Relaxed structures from a DFT study of a free-standing 0.46 nm diameter [110] nanowire of Pt (Fm-3m); 3 atoms per repeat

They can include metastable forms, forms that only their symmetry keeps from distorting, and reference structures, such as a clean host or a free molecule. Many lattices were held, and may come from another functional.

A wire (3 Pt atoms), relaxed in PBEsol:
3
Lattice="2.7698 0 0 0 14.1 0 0 -7.05 12.211" pbc="T F F"
Pt 0 2.509 5.387
Pt 1.385 4.759 5.438
Pt 1.385 3.307 7.491

A wire (3 Pt atoms, net moment 0.8 μB), relaxed in PBEsol:
3
Lattice="2.7698 0 0 0 14.1 0 0 -7.05 12.211" pbc="T F F"
Pt 0 2.513 5.39
Pt 1.385 4.761 5.431
Pt 1.385 3.301 7.495
